Relaxed crystal structures

W2NiC2 (P63/mmc), relaxed in r2SCAN:
{"group": "P6_3/mmc", "cell": {"a": 3.219, "c": 12.536}, "sites": [["W", "4f", "1/3", "2/3", 0.5888], ["Ni", "2c", "1/3", "2/3", 0.25], ["C", "2a", 0, 0, 0], ["C", "2d", "1/3", "2/3", 0.75]]}

W2NiC2 (Imm2), relaxed in r2SCAN:
{"group": "Imm2", "cell": {"a": 2.863, "b": 2.801, "c": 13.407}, "sites": [["W", "2a", 0, 0, 0], ["C", "2a", 0, 0, 0.5636], ["W", "2b", 0, 0.5, 0.6894], ["C", "2b", 0, 0.5, 0.2498], ["Ni", "2a", 0, 0, 0.3587]]}

W2NiC2 (Pnma), relaxed in r2SCAN:
{"group": "Pnma", "cell": {"a": 5.308, "b": 2.901, "c": 13.563}, "sites": [["Ni", "4c", 0.0742, 0.25, 0.3784], ["W", "4c", 0.1101, 0.25, 0.773], ["W", "4c", 0.8109, 0.25, 0.9497], ["C", "4c", 0.1983, 0.25, 0.1754], ["C", "4c", 0.2049, 0.25, 0.9291]]}

W2NiC2 (Pmm2), relaxed in r2SCAN:
{"group": "Pmm2", "cell": {"a": 2.91, "b": 2.83, "c": 25.487}, "sites": [["W", "1a", 0, 0, 0], ["C", "1d", 0.5, 0.5, 0.0324], ["W", "1c", 0.5, 0, 0.0985], ["C", "1b", 0, 0.5, 0.1316], ["W", "1a", 0, 0, 0.1977], ["C", "1d", 0.5, 0.5, 0.2307], ["W", "1c", 0.5, 0, 0.2967], ["C", "1b", 0, 0.5, 0.3297], ["W", "1a", 0, 0, 0.3957], ["C", "1d", 0.5, 0.5, 0.4288], ["W", "1c", 0.5, 0, 0.4947], ["C", "1b", 0, 0.5, 0.5277], ["W", "1a", 0, 0, 0.5936], ["C", "1d", 0.5, 0.5, 0.627], ["W", "1c", 0.5, 0, 0.6927], ["C", "1b", 0, 0.5, 0.724], ["Ni", "1a", 0, 0, 0.7791], ["Ni", "1d", 0.5, 0.5, 0.8339], ["Ni", "1a", 0, 0, 0.8824], ["Ni", "1d", 0.5, 0.5, 0.9334]]}

W2NiC2 (Imm2), relaxed in r2SCAN:
{"group": "Imm2", "cell": {"a": 2.895, "b": 2.839, "c": 51.058}, "sites": [["W", "2a", 0, 0, 0], ["C", "2a", 0, 0, 0.5162], ["W", "2b", 0, 0.5, 0.5492], ["C", "2b", 0, 0.5, 0.0658], ["W", "2a", 0, 0, 0.0988], ["C", "2a", 0, 0, 0.6153], ["W", "2b", 0, 0.5, 0.6483], ["C", "2b", 0, 0.5, 0.1648], ["W", "2a", 0, 0, 0.1977], ["C", "2a", 0, 0, 0.7143], ["W", "2b", 0, 0.5, 0.7472], ["C", "2b", 0, 0.5, 0.2636], ["W", "2a", 0, 0, 0.2967], ["C", "2a", 0, 0, 0.813], ["W", "2b", 0, 0.5, 0.8459], ["C", "2b", 0, 0.5, 0.3619], ["Ni", "2a", 0, 0, 0.8894], ["Ni", "2a", 0, 0, 0.4167], ["Ni", "2a", 0, 0, 0.941], ["Ni", "2a", 0, 0, 0.4667]]}

W2NiC2 (Pmm2), relaxed in r2SCAN:
{"group": "Pmm2", "cell": {"a": 2.917, "b": 2.835, "c": 75.885}, "sites": [["W", "1a", 0, 0, 0], ["C", "1d", 0.5, 0.5, 0.0108], ["W", "1c", 0.5, 0, 0.033], ["C", "1b", 0, 0.5, 0.0441], ["W", "1a", 0, 0, 0.0663], ["C", "1d", 0.5, 0.5, 0.0773], ["W", "1c", 0.5, 0, 0.0995], ["C", "1b", 0, 0.5, 0.1106], ["W", "1a", 0, 0, 0.1327], ["C", "1d", 0.5, 0.5, 0.1438], ["W", "1c", 0.5, 0, 0.166], ["C", "1b", 0, 0.5, 0.177], ["W", "1a", 0, 0, 0.1992], ["C", "1d", 0.5, 0.5, 0.2102], ["W", "1c", 0.5, 0, 0.2324], ["C", "1b", 0, 0.5, 0.2435], ["W", "1a", 0, 0, 0.2656], ["C", "1d", 0.5, 0.5, 0.2767], ["W", "1c", 0.5, 0, 0.2988], ["C", "1b", 0, 0.5, 0.3099], ["W", "1a", 0, 0, 0.3321], ["C", "1d", 0.5, 0.5, 0.3431], ["W", "1c", 0.5, 0, 0.3653], ["C", "1b", 0, 0.5, 0.3764], ["W", "1a", 0, 0, 0.3985], ["C", "1d", 0.5, 0.5, 0.4096], ["W", "1c", 0.5, 0, 0.4317], ["C", "1b", 0, 0.5, 0.4428], ["W", "1a", 0, 0, 0.465], ["C", "1d", 0.5, 0.5, 0.476], ["W", "1c", 0.5, 0, 0.4982], ["C", "1b", 0, 0.5, 0.5093], ["W", "1a", 0, 0, 0.5314], ["C", "1d", 0.5, 0.5, 0.5425], ["W", "1c", 0.5, 0, 0.5646], ["C", "1b", 0, 0.5, 0.5757], ["W", "1a", 0, 0, 0.5979], ["C", "1d", 0.5, 0.5, 0.6089], ["W", "1c", 0.5, 0, 0.6311], ["C", "1b", 0, 0.5, 0.6422], ["W", "1a", 0, 0, 0.6643], ["C", "1d", 0.5, 0.5, 0.6754], ["W", "1c", 0.5, 0, 0.6975], ["C", "1b", 0, 0.5, 0.7086], ["W", "1a", 0, 0, 0.7307], ["C", "1d", 0.5, 0.5, 0.7419], ["W", "1c", 0.5, 0, 0.7639], ["C", "1b", 0, 0.5, 0.7744], ["Ni", "1a", 0, 0, 0.7929], ["Ni", "1d", 0.5, 0.5, 0.8113], ["Ni", "1a", 0, 0, 0.8273], ["Ni", "1d", 0.5, 0.5, 0.8442], ["Ni", "1a", 0, 0, 0.8611], ["Ni", "1d", 0.5, 0.5, 0.8774], ["Ni", "1a", 0, 0, 0.8943], ["Ni", "1d", 0.5, 0.5, 0.9109], ["Ni", "1a", 0, 0, 0.9274], ["Ni", "1d", 0.5, 0.5, 0.9443], ["Ni", "1a", 0, 0, 0.9609], ["Ni", "1d", 0.5, 0.5, 0.9778]]}

W2NiC2 (Fmm2), relaxed in r2SCAN:
{"group": "Fmm2", "cell": {"a": 5.661, "b": 5.82, "c": 50.95}, "sites": [["W", "8b", 0.25, 0.25, 0], ["W", "8b", 0.25, 0.25, 0.0991], ["W", "8b", 0.25, 0.25, 0.1981], ["W", "8b", 0.25, 0.25, 0.2972], ["W", "8d", 0.248, 0, 0.3465], ["W", "8d", 0.25, 0, 0.1486], ["W", "8d", 0.25, 0, 0.2476], ["W", "8d", 0.25, 0, 0.5496], ["Ni", "8c", 0, 0.2323, 0.9295], ["Ni", "8c", 0, 0.232, 0.8799], ["Ni", "8d", 0.229, 0, 0.4052], ["Ni", "8d", 0.2417, 0, 0.4568], ["C", "4a", 0, 0, 0.0825], ["C", "4a", 0, 0, 0.1816], ["C", "4a", 0, 0, 0.2807], ["C", "4a", 0, 0, 0.4847], ["C", "4a", 0, 0, 0.5825], ["C", "4a", 0, 0, 0.6816], ["C", "4a", 0, 0, 0.7806], ["C", "4a", 0, 0, 0.9841], ["C", "8c", 0, 0.2489, 0.8303], ["C", "8c", 0, 0.2498, 0.0329], ["C", "8c", 0, 0.25, 0.132], ["C", "8c", 0, 0.25, 0.2311]]}
